Relaxed structures: amorphous Bi44Te56 oxide

A learned potential made each cell by melting and quenching, and DFT then relaxed it at 0 K.

A cell of the glass, with its volume free (Bi16O64Te20), relaxed in r2SCAN+rVV10:
100
Lattice="11.8911 0 0 0 11.8911 0 0 0 11.8911" pbc="T T T"
Te 6.455 0.19 0.135
O 1.718 1.726 0.175
Te 6.262 7.57 0.274
O 4.958 11.019 0.349
O 0.318 11.208 0.332
O 3.624 3.795 0.527
O 4.414 8.066 0.606
O 11.164 7.557 0.733
O 8.53 7.354 0.876
O 8.222 4.349 1.06
O 2.544 10.17 1.178
Bi 8.816 9.64 1.387
O 6.075 6.161 1.535
O 6.714 8.899 1.627
O 7.367 11.456 1.661
O 1.649 7.185 1.85
O 5.914 1.954 1.99
O 8.995 1.907 2.1
Bi 4.42 9.655 2.164
Te 0.946 10.24 2.176
Te 10.998 1.111 2.276
Te 4.022 1.709 2.307
Bi 3.966 5.513 2.512
O 10.149 11.338 2.531
Te 9.113 3.849 2.686
Te 0.303 6.068 2.732
O 0.889 0.115 2.874
O 4.53 0.206 3.392
O 3.68 3.156 3.43
Bi 7.28 0.967 3.525
O 8.617 5.654 3.509
O 8.994 9.074 3.488
O 1.881 5.36 3.612
Bi 6.857 6.934 3.605
O 4.174 7.595 3.552
O 2.116 9.815 3.777
O 7.817 3.177 3.933
O 11.683 7.437 3.892
O 11.014 1.821 4.004
O 5.579 5.228 3.974
O 11.37 4.81 4.457
Te 10.414 9.863 4.501
Bi 2.422 7.928 4.769
Bi 1.264 3.519 4.885
O 5.849 1.831 5.099
O 6.581 10.903 5.227
O 9.389 11.336 5.207
O 2.567 1.152 5.336
Bi 9.99 6.236 5.363
Bi 6.473 3.865 5.59
Bi 4.597 0.13 5.689
Te 1.103 0.155 5.936
O 7.253 6.631 5.855
O 10.163 8.786 6.002
O 8.891 4.39 6.175
O 3.481 8.964 6.321
Bi 10.004 1.673 6.469
O 0.374 1.833 6.54
O 1.838 4.686 6.501
Te 7.873 10.629 6.578
O 7.964 0.535 7.155
Te 6.18 7.515 7.156
O 2.008 11.241 7.378
O 4.845 1.285 7.608
O 10.593 5.768 7.578
O 0.878 7.777 7.559
O 7.474 3.126 7.685
O 10.795 11.884 7.674
O 5.689 5.71 7.779
Te 9.01 4.444 8.093
Bi 2.489 9.12 8.126
O 7.745 7.827 8.172
O 6.461 10.366 8.193
O 10.189 2.999 8.262
Bi 1.039 5.544 8.263
O 3.064 6.547 8.386
Bi 10.67 8.184 8.428
Te 3.42 2.271 8.622
O 9.042 10.154 8.803
Bi 6.646 1.632 8.88
O 4.944 3.226 9.266
O 5.203 7.754 9.261
O 11.812 9.912 9.326
Te 4.569 5.975 9.38
Te 10.842 11.514 9.514
Te 7.47 9.426 9.567
O 0.607 0.636 9.775
O 2.203 3.595 9.825
O 3.463 0.989 9.964
O 11.593 6.945 10.137
O 9.339 8.23 10.442
O 7.681 2.895 10.613
O 6.794 5.532 10.783
O 7.637 11.032 10.935
Te 1.844 0.087 11.167
O 2.173 5.812 11.21
Te 9.867 6.741 11.477
Bi 1.299 7.691 11.617
Te 1.924 3.877 11.678
Te 6.7 3.953 11.779

A cell of the glass, with its volume free (Bi16O64Te20), relaxed in r2SCAN+rVV10:
100
Lattice="11.6655 0 0 0 11.6655 0 0 0 11.6655" pbc="T T T"
O 2.644 11.611 0.065
O 4.735 1.802 0.403
O 5.673 7.867 0.434
O 4.445 5.434 0.921
Te 2.998 1.523 1.087
Te 6.183 6.059 1.18
Bi 4.582 9.7 1.249
O 7.177 10.785 1.313
O 11.184 0.734 1.436
O 0.151 7.679 1.376
Te 10.042 7.059 1.478
O 2.703 8.699 1.452
Bi 6.807 1.946 1.804
O 9.768 9.642 1.819
O 6.7 4.112 1.854
O 9.099 2.761 2.021
Bi 0.148 10.24 1.957
O 10.482 5.361 2.131
O 3.674 11.274 2.783
Te 10.384 1.56 2.945
O 2.516 4.474 3.025
Bi 2.114 7.015 3.015
O 5.586 8.816 3.047
O 8.949 0.394 3.178
O 4.819 2.032 3.182
O 9.439 7.506 3.281
Bi 8.621 4.536 3.384
Bi 8.278 10.027 3.443
O 4.268 6.528 3.544
Bi 4.605 4.296 3.893
O 0.125 0.083 4.019
Te 4.061 0.62 4.297
O 2.437 1.642 4.298
O 7.406 2.792 4.268
O 0.494 8.526 4.284
O 3.053 8.511 4.533
Te 1.364 4.156 4.614
Te 4.951 8.056 4.637
O 0.995 5.984 4.719
O 6.707 5.913 4.808
O 10.215 4.229 4.973
Te 10.567 7.883 5.03
O 9.832 9.623 5.026
O 5.082 10.089 5.342
Te 0.982 0.729 5.542
O 3.054 4.209 5.56
O 7.277 8.471 5.688
O 2.416 11.176 5.694
O 7.454 11.375 5.674
O 9.803 1.268 5.825
Te 7.142 2.53 6.117
O 5.415 3.3 6.146
Te 7.653 6.696 6.24
Bi 1.954 8.947 6.412
O 8.108 4.111 6.602
O 0.586 4.048 6.69
Te 10.228 3.686 6.79
Te 6.273 10.432 6.771
O 11.643 11.077 6.764
Te 9.768 11.489 6.958
O 11.222 8.214 7.06
Bi 4.14 5.7 7.348
O 2.348 6.862 7.277
O 5.336 0.334 7.507
Bi 3.678 2.186 7.538
O 10.247 5.379 7.748
O 6.43 6.56 7.665
O 3.866 9.314 7.678
Bi 0.899 5.431 8.387
O 2.975 4.125 8.451
O 10.271 0.879 8.573
O 2.596 0.751 8.819
Te 10.542 8.759 8.768
O 7.67 0.942 8.882
O 8.926 7.853 8.862
O 5.22 2.628 9.086
O 8.791 3.296 9.186
Te 3.648 10.438 9.176
O 1.768 10.04 9.317
O 4.242 6.189 9.518
Bi 8.845 5.416 9.559
O 11.599 7.513 9.644
O 0.169 3.44 9.667
Te 5.992 1.054 9.882
Bi 5.761 7.733 9.916
Te 9.13 1.617 10.05
Bi 0.971 0.274 10.273
O 6.554 10.139 10.37
O 3.873 8.944 10.451
Bi 3.743 4.362 10.681
O 9.141 11.241 10.791
O 10.464 5.37 11.021
O 7.213 1.92 11.133
O 1.678 5.296 11.065
O 6.85 5.824 11.071
Bi 1.646 8.257 11.155
O 2.114 2.554 11.399
Te 0.215 4.078 11.413
Te 8.039 9.926 11.535
O 0.377 10.017 11.46

A cell of the glass, with its volume free (Bi16O66Te21), relaxed in r2SCAN+rVV10:
103
Lattice="11.9904 0 0 0 11.9904 0 0 0 11.9904" pbc="T T T"
Bi 5.382 2.565 0.166
O 1.73 3.725 0.238
O 4.971 5.436 0.169
O 11.799 7.864 0.165
Bi 1.161 5.844 0.35
Te 9.47 3.082 0.422
O 9.106 1.248 0.605
Bi 1.491 9.815 0.925
O 5.824 0.618 1.037
Te 10.234 8.477 1.047
Te 1.659 2.097 1.194
O 3.595 2.066 1.445
Te 6.498 5.63 1.413
O 11.503 2.399 1.478
O 4.44 9.792 1.835
O 6.025 3.871 2.042
O 11.239 9.745 1.981
Bi 10.584 0.353 2.112
O 11.888 5.325 2.073
O 1.574 11.478 2.265
Bi 4.445 0.134 2.645
O 5.542 6.638 2.648
O 1.687 2.896 2.906
O 8.087 5.493 2.925
O 8.703 11.287 3.043
O 1.508 7.829 3.067
Te 7.666 0.875 3.317
O 9.426 1.794 3.325
Bi 11.753 3.589 3.505
Bi 3.86 7.88 3.546
Te 11.953 6.871 3.552
Te 4.467 3.728 3.825
O 5.223 2.007 3.915
Bi 7.441 9.385 3.942
O 6.221 11.389 3.854
O 11.712 0.639 4.136
Bi 1.2 11.012 4.331
O 0.847 5.421 4.405
O 2.614 0.65 4.57
Te 8.2 4.737 4.618
O 9.318 8.198 4.564
O 10.039 5.44 4.839
O 3.356 9.85 4.821
O 5.806 4.548 4.891
O 5.597 8.467 4.967
O 3.478 6.48 5.213
O 7.815 1.074 5.324
O 3.415 3.291 5.473
O 11.757 7.602 5.498
O 0.756 2.674 5.692
O 7.727 6.181 5.738
O 7.712 10.033 5.912
Te 11.109 1.109 6.004
Te 9.904 7.218 6.023
O 10.378 11.247 5.958
Te 2.329 1.685 6.139
Bi 5.489 6.505 6.342
Te 4.623 10.07 6.253
Te 6.257 1.414 6.371
O 0.758 0.244 6.522
Bi 2.02 5.324 6.487
Bi 1.759 8.842 7.127
O 6.995 2.897 7.155
O 3.986 8.543 7.203
Te 9.004 10.598 7.187
O 3.257 11.113 7.215
O 9.864 8.918 7.368
O 6.65 0.08 7.751
O 4.073 5.217 7.79
O 1.508 6.948 7.832
O 2.277 3.406 8.06
O 11.024 1.61 8.18
O 6.469 7.071 8.445
Te 4.477 3.485 8.524
O 11.867 4.387 8.639
O 7.412 9.684 8.923
O 10.587 11.037 9.018
O 1.752 9.64 9.147
O 8.661 0.99 9.436
Bi 7.939 3.34 9.415
O 9.211 5.331 9.351
Bi 2.807 11.472 9.396
O 5.846 4.378 9.541
Te 11.008 5.808 9.511
Te 7.739 7.936 9.503
O 4.895 10.993 9.568
Te 6.634 11.868 9.693
Te 10.517 0.854 9.809
Te 1.49 3.565 9.804
O 6.004 1.651 9.893
Bi 11.525 9.42 10.038
O 3.514 3.189 10.192
O 1.894 5.359 10.181
Bi 4.75 6.513 10.329
O 10.119 2.915 10.639
O 6.557 7.715 10.988
O 11.321 5.264 11.305
O 0.401 10.799 11.366
O 9.683 9.419 11.515
O 7.685 3.408 11.631
O 3.829 8.211 11.588
O 3.226 10.864 11.643
Te 4.789 9.78 11.964

A cell of the glass, with its volume free (Bi16O64Te20), relaxed in r2SCAN+rVV10:
100
Lattice="11.861 0 0 0 11.861 0 0 0 11.861" pbc="T T T"
Bi 10.861 11.168 0.122
O 1.171 11.53 0.289
O 7.701 5.536 0.584
O 1.408 8.034 0.633
O 7.266 8.391 0.627
Bi 4.976 8.802 0.644
O 3.39 10.407 0.752
O 10.689 9 1.194
O 10.319 1.706 1.347
Te 11.674 7.438 1.376
O 3.621 4.406 1.545
O 5.326 6.451 1.523
Te 8.004 10.007 1.507
O 8.135 0.211 1.585
O 3.113 1.133 1.574
O 6.135 10.436 1.582
Te 2.275 11.336 1.923
O 1.133 3.313 2.095
Te 11.123 3.612 2.142
Bi 6.817 4.459 2.338
Te 3.648 6.26 2.349
O 8.813 3.593 2.572
Te 9.297 1.152 2.875
O 4.196 8.301 2.982
O 10.487 11.491 3.068
O 0.377 7.733 3.205
Bi 5.741 0.182 3.335
Bi 2.879 2.814 3.26
O 11.007 5.07 3.489
O 3.937 10.912 3.501
O 10.886 2.472 3.7
O 7.698 5.783 3.782
O 4.695 5.708 3.915
O 1.676 1.292 4.245
O 2.225 4.921 4.223
O 7.155 10.82 4.303
O 6.684 3.08 4.388
Te 3.394 9.151 4.529
Te 10.738 10.068 4.522
Bi 6.593 7.669 4.584
Bi 9.063 4.413 4.747
Bi 0.295 6.333 4.84
O 2.801 7.292 5.074
O 0.457 10.796 5.08
O 5.075 0.926 5.375
Te 0.269 1.502 5.45
O 4.089 3.512 5.45
Te 3.578 5.412 5.532
O 9.954 6.31 5.508
O 4.972 9.026 5.521
O 9.714 11.03 5.809
Te 5.911 2.5 6.003
O 0.639 3.287 5.968
O 8.138 8.397 6.005
O 7.647 1.373 6.238
O 5.861 6.315 6.151
O 11.12 8.52 6.196
Bi 7.62 11.04 6.462
O 7.76 4.402 6.922
O 1.347 0.99 7.05
Te 9.63 7.679 7.002
Te 3.203 11.55 7.417
Te 6.896 5.836 7.738
Bi 8.959 2.251 7.877
Bi 1.884 2.946 7.945
O 4.917 10.753 8.028
O 9.13 0.144 8.272
O 9.536 9.202 8.281
Bi 10.952 10.846 8.272
O 3.66 1.242 8.415
O 11.591 2.996 8.57
O 5.447 5.047 8.598
O 2.151 10.731 8.724
Te 5.196 8.991 8.856
O 7.115 2.078 9.019
Te 0.342 6.248 9.149
O 1.42 7.762 9.204
O 6.942 9.616 9.188
O 1.639 4.916 9.612
O 8.061 5.276 9.851
O 1.596 2.042 10.007
O 9.498 2.794 10.103
O 11.096 0.647 10.167
O 6.058 7.438 10.273
O 11.433 9.918 10.294
Te 11.55 2.45 10.386
O 4.34 9.582 10.403
Bi 8.193 8.362 10.459
Bi 1.736 9.446 10.623
Te 7.461 1.367 10.734
O 11.207 6.31 10.699
Bi 3.526 1.07 10.774
O 3.808 3.298 10.871
Bi 5.699 5.402 10.852
O 5.694 1.067 11.193
O 3.517 6.048 11.227
Te 8.869 4.449 11.328
O 8.555 10.318 11.529
Te 2.526 4.503 11.566
O 7.436 3.111 11.665

A cell of the glass, with its volume free (Bi16O64Te20), relaxed in r2SCAN+rVV10:
100
Lattice="11.7926 0 0 0 11.7926 0 0 0 11.7926" pbc="T T T"
Bi 6.266 2.269 0.199
O 2.873 0.889 0.294
Bi 0.165 8.305 0.26
O 4.496 6.762 0.409
O 7.469 6.38 0.653
Bi 9.718 11.492 0.929
Te 1.484 11.576 1.016
O 1.912 4.099 1.185
O 10.246 7.321 1.24
O 8.316 9.896 1.165
O 5.824 10.819 1.182
O 9.795 3.751 1.316
Te 5.881 5.759 1.373
O 11.609 9.777 1.789
Te 4.468 9.295 1.866
O 8.326 1.395 1.968
O 6.971 3.711 1.967
O 1.224 7.077 1.994
O 5.941 8.157 2.232
Te 3.316 2.758 2.304
Bi 11.032 5.551 2.293
Bi 8.441 7.97 2.385
O 2.509 10.774 2.381
Te 8.608 3.136 2.68
O 1.767 1.736 2.851
Te 2.737 6.412 2.965
O 4.379 1.357 3.238
O 8.961 5.739 3.211
O 3.447 8.173 3.234
O 4.753 10.31 3.48
Bi 6.441 0.141 3.557
O 3.182 3.923 3.74
Te 11.712 1.941 3.821
Te 0.128 9.245 3.751
O 10.076 8.893 3.93
O 0.06 11.13 4.05
O 11.688 3.78 4.091
O 7.666 10.139 4.159
Bi 3.16 11.685 4.427
O 7.19 2.136 4.634
O 1.909 6.629 4.633
O 4.639 6.111 4.667
O 11.177 6.237 4.765
O 9.858 1.469 4.892
Te 5.352 4.365 4.948
O 7.865 7.635 5.093
Bi 5.003 8.264 5.223
O 5.235 0.044 5.43
Bi 9.022 5.759 5.4
O 0.708 1.497 5.473
O 3.069 9.557 5.562
Te 8.401 9.371 5.702
Te 0.713 5.343 5.751
O 6.846 4.936 5.937
O 0.273 9.261 5.91
Te 8.424 2.083 6.041
Bi 11.245 11.581 6.245
O 8.051 0.29 6.507
O 4.35 3.781 6.456
O 6.732 9.495 6.678
O 10.994 4.572 6.958
Te 1.863 9.352 7.033
O 9.699 7.291 7.08
O 0.74 6.721 7.177
O 4.462 7.609 7.241
O 1.421 11.197 7.246
Bi 6.016 11.625 7.351
O 6.5 2.142 7.597
O 10.647 1.447 7.777
O 3.898 1.438 7.885
Te 4.937 2.963 8.249
Bi 0.159 3.057 8.175
O 3.792 10.139 8.234
Te 10.968 6.892 8.385
Te 7.453 6.345 8.497
O 9.448 10.801 8.713
Te 4.785 8.606 8.819
O 7.946 4.587 8.856
O 11.494 8.635 8.892
Bi 9.045 1.482 9.429
O 5.867 6.376 9.58
Te 11.04 10.633 9.621
O 10.444 3.3 9.734
O 8.751 6.982 9.7
O 3.405 7.763 9.777
Bi 3.603 0.264 9.962
O 5.043 1.971 10.128
O 1.663 3.81 10.088
O 5.404 10.921 10.32
Bi 3.991 5.711 10.43
O 10.556 0.557 10.697
Bi 9.096 4.761 10.925
O 8.01 2.838 11.004
O 10.421 9.779 11.198
O 7.867 0.052 11.315
O 1.683 10.236 11.511
Te 6.872 10.237 11.49
Te 0.671 3.54 11.64
O 11.549 5.197 11.654
O 5.482 4.405 11.786

A cell of the glass, with its volume free (Bi16O66Te21), relaxed in r2SCAN+rVV10:
103
Lattice="12.0537 0 0 0 12.0537 0 0 0 12.0537" pbc="T T T"
Bi 6.612 10.286 0.139
O 5.783 7.591 0.31
O 2.132 2.998 0.572
O 11.442 2.919 0.8
O 0.899 7.749 0.977
O 2.713 10.053 1.049
O 5.911 0.091 1.071
O 4.868 2.844 1.163
Bi 0.437 5.496 1.419
O 3.554 7.189 1.479
O 10.514 9.405 1.827
O 5.339 9.658 1.85
O 8.054 10.538 1.926
O 10.539 0.303 2.122
O 7.707 7.93 2.052
Te 11.69 10.818 2.124
O 9.152 3.915 2.196
O 6.116 5.555 2.252
Te 5.795 7.562 2.325
Te 2.162 8.154 2.304
O 1.153 1.219 2.408
Te 2.442 2.625 2.388
Bi 4.324 11.381 2.621
Bi 7.932 0.511 2.705
Bi 6.227 3.49 2.671
O 10.904 6.074 2.723
O 1.142 3.848 3.032
Bi 11.233 2.196 3.148
Te 9.185 5.507 3.147
O 1.531 6.528 3.163
Te 8.505 9.317 3.338
O 6.039 0.22 3.764
O 11.274 10.502 4.079
O 4.824 3.149 4.208
O 6.837 9.125 4.244
O 9.047 1.812 4.258
O 3.817 7.386 4.419
O 8.41 11.212 4.382
O 4.403 10.312 4.534
O 9.859 4.732 4.838
Te 3.104 5.685 4.751
O 1.829 10.938 4.857
O 11.87 1.02 5.003
O 7.287 3.965 5.46
Bi 6.295 10.984 5.464
Te 0.12 11.288 5.569
O 10.235 7.874 5.748
O 7.973 6.484 5.76
Bi 2.978 9.318 5.807
Te 11.977 7.028 5.86
Te 9.134 1.125 6.016
O 4.508 5.18 6.047
Bi 5.407 3.118 6.234
O 2.044 6.306 6.17
O 0.73 8.71 6.154
O 7.288 1.12 6.378
Te 8.716 4.687 6.416
O 4.494 0.698 6.588
Te 8.421 8.17 6.567
O 9.56 2.839 6.745
O 1.678 0.84 7.103
O 6.686 7.905 7.625
O 11.855 6.571 7.704
Bi 4.761 6.681 7.734
O 3.127 10.526 7.708
Te 3.292 0.328 7.948
O 2.163 3.576 8.013
Bi 0.323 2.282 8.07
O 6.068 4.961 8.208
O 9.195 7.837 8.255
O 7.341 10.532 8.538
O 11.587 0.183 8.644
O 8.917 0.783 8.691
Te 7.077 0.246 9.01
Bi 1.235 7.658 9.01
O 3.212 5.842 9.191
Bi 7.565 8.175 9.668
O 10.693 3.932 9.808
Te 2.577 4.064 9.791
Te 10.212 11.842 9.812
O 4.237 3.19 9.901
O 5.342 7.283 9.872
O 11.829 8.959 9.886
O 1.269 2.154 9.979
O 7.985 5.898 10.033
O 7.352 3.107 10.056
Te 6.466 4.721 10.084
Te 10.638 5.809 10.055
O 0.472 6.108 10.327
O 7.394 0.1 10.856
O 10.507 1.268 10.929
O 3.048 8.352 10.906
O 4.746 10.624 10.92
O 9.231 9.297 11.065
Te 2.913 10.538 11.3
Te 4.201 6.933 11.387
Bi 5.002 1.472 11.6
Te 10.95 8.871 11.642
Bi 9.659 3.256 11.727
O 3.076 0.405 11.931
Bi 0.713 1.374 11.903
O 10.373 5.45 11.91
O 11.616 10.673 11.948
